Relaxed structures from a DFT study of the aqueous cleavage of the Si-N bond of SiH2(NH2)-NHSiH3 (a cluster model of hydrogen-rich nitride or polysilazane) by H3PO4; 3 further explicit waters

They can include metastable forms and fragments. Learned potentials proposed many of the starting structures.

The reactants' complex (17 H, 2 N, 7 O, 1 P and 2 Si atoms, singlet), relaxed in B3LYP-D4 in a continuum of water:
29
pbc="F F F"
N -0.933 2.516 -2.176
Si -1.856 2.609 -0.581
N -1.794 1.096 0.175
Si -2.935 -0.21 0.194
O 0.985 0.566 0.796
P 1.599 0.402 -0.577
O 3.139 0.006 -0.442
O 0.892 -0.815 -1.334
O 1.531 1.586 -1.502
O 0.18 -2.9 0.151
O 1.059 -1.58 2.362
O 3.616 -1.847 1.404
H -0.852 3.424 -2.653
H -1.365 1.866 -2.847
H -1.117 3.661 0.14
H -3.229 2.986 -0.954
H -0.859 0.865 0.56
H -2.481 -1.356 -0.636
H -3.132 -0.706 1.578
H -4.216 0.304 -0.346
H 0.057 2.161 -1.992
H 3.33 -0.709 0.24
H 0.627 -1.596 -0.761
H 0.369 -2.559 1.058
H -0.782 -3.012 0.113
H 0.719 -1.447 3.259
H 0.977 -0.709 1.882
H 3.719 -2.728 1.014
H 2.749 -1.872 1.876

The products' complex (17 H, 2 N, 7 O, 1 P and 2 Si atoms, singlet), relaxed in B3LYP-D4 in a continuum of water:
29
pbc="F F F"
N 4.261 2.104 -1.534
Si 2.804 0.74 -1.067
N -3.146 -0.455 0.801
Si -3.027 -0.47 2.615
O -0.3 -2.18 -0.688
P 0.056 -0.747 -0.964
O -0.177 -0.551 -2.556
O 1.577 -0.516 -0.707
O -0.761 0.311 -0.239
O 2.602 1.624 0.328
O -2.804 -3.018 -0.256
O 0.465 1.114 2.012
H 4.696 1.889 -2.437
H 3.895 3.059 -1.601
H 2.132 1.191 -2.312
H 3.879 -0.276 -1.13
H -3.939 0.093 0.445
H -2.893 0.935 3.039
H -1.829 -1.274 2.92
H -4.267 -1.092 3.116
H 0.59 0.326 2.562
H -2.255 -0.071 0.36
H 1.878 1.357 0.941
H -3.23 -3.201 -1.107
H -0.062 0.798 1.231
H 5.014 2.123 -0.839
H -0.068 0.367 -2.858
H -1.87 -2.751 -0.48
H -3.223 -1.427 0.403

An intermediate (17 H, 2 N, 7 O, 1 P and 2 Si atoms, singlet), relaxed in B3LYP-D4 in a continuum of water:
29
pbc="F F F"
N 0.556 2.7 3.47
Si 0.461 1.103 2.213
N 2.19 1.053 2.127
Si 3.174 -0.084 1.27
O 0.361 -0.352 1.101
P -0.343 -0.693 -0.216
O -0.009 -2.047 -0.753
O -1.888 -0.533 0.09
O 0.056 0.463 -1.22
O -0.59 0.006 -3.718
O -3.463 -1.419 -1.808
O -1.31 -2.556 -3.065
H 1.005 3.521 3.05
H 1.055 2.503 4.344
H -0.34 1.963 1.311
H -0.273 0.394 3.286
H 2.716 1.741 2.664
H 4.585 0.304 1.544
H 2.978 -0.057 -0.201
H 2.998 -1.488 1.722
H -0.391 2.991 3.736
H -0.767 -2.527 -2.235
H -2.51 -0.85 -0.644
H -0.207 0.31 -2.187
H -1.379 0.503 -3.986
H -2.817 -1.896 -2.383
H -3.813 -0.701 -2.359
H -1.155 -3.417 -3.48
H -0.88 -0.937 -3.67

An intermediate (17 H, 2 N, 7 O, 1 P and 2 Si atoms, singlet), relaxed in B3LYP-D4 in a continuum of water:
29
pbc="F F F"
N 2.099 -0.124 1.511
Si 0.489 -1.043 0.838
N -1.142 -2.019 0.194
Si -0.933 -3.057 -1.261
O 1.776 1.69 -1.432
P 0.535 0.719 -1.692
O -0.742 1.397 -1.246
O 0.626 0.236 -3.099
O 0.798 -0.526 -0.716
O 1.723 2.76 1.008
O -2.994 0.067 -0.608
O -0.967 2.769 1.059
H 2.947 -0.419 1.014
H 2.051 0.906 1.434
H 1.079 -2.338 1.225
H -0.356 -0.252 1.754
H -1.89 -1.319 -0.001
H 0.437 -3.61 -1.229
H -1.931 -4.148 -1.204
H -1.152 -2.205 -2.443
H -1.284 2.144 1.728
H -1.485 -2.571 0.99
H -2.207 0.581 -0.925
H -0.935 2.245 0.215
H 2.15 3.61 1.19
H 2.252 -0.341 2.502
H 0.748 2.89 1.15
H -3.469 -0.189 -1.412
H 1.78 2.148 -0.542

An intermediate (17 H, 2 N, 7 O, 1 P and 2 Si atoms, singlet), relaxed in B3LYP-D4 in a continuum of water:
29
pbc="F F F"
N 1.246 -1.082 1.923
Si 1.27 -0.145 0.229
N 1.26 0.706 -1.57
Si -0.212 1.644 -2.031
O -2.757 -1.084 -0.009
P -1.819 -0.349 0.915
O -1.531 -0.991 2.249
O -0.47 -0.058 0.156
O -2.454 1.111 1.131
O 0.997 -1.891 -0.637
O -1.261 -2.354 -1.82
O -0.483 2.613 2.207
H -1.808 1.733 1.564
H 1.83 -0.598 2.613
H 1.436 1.206 0.893
H 2.731 -0.45 0.054
H 2.09 1.311 -1.605
H 0.163 2.431 -3.232
H -0.54 2.565 -0.93
H -1.296 0.712 -2.377
H 0.276 2.204 1.745
H 1.446 -0.019 -2.276
H 1.744 -2.263 -1.131
H -0.478 3.539 1.917
H 0.13 -2.102 -1.131
H 1.604 -2.038 1.846
H 0.278 -1.139 2.301
H -1.496 -3.294 -1.817
H -1.895 -1.917 -1.18

A reactant or product on its own (6 H, 1 N, 4 O, 1 P and 1 Si atoms, singlet), relaxed in B3LYP-D4 in a continuum of water:
13
pbc="F F F"
N 0.586 -1.726 -0.401
Si 0.572 -0.105 -1.27
O -0.648 0.71 -0.548
P -1.001 0.918 1.038
O -0.079 2.175 1.437
O -0.429 -0.263 1.761
O -2.445 1.257 1.124
H 0.314 -1.52 0.59
H 1.501 -2.199 -0.396
H 1.897 0.475 -1.008
H 0.252 -0.352 -2.679
H -0.1 -2.399 -0.77
H -0.421 3.029 1.122
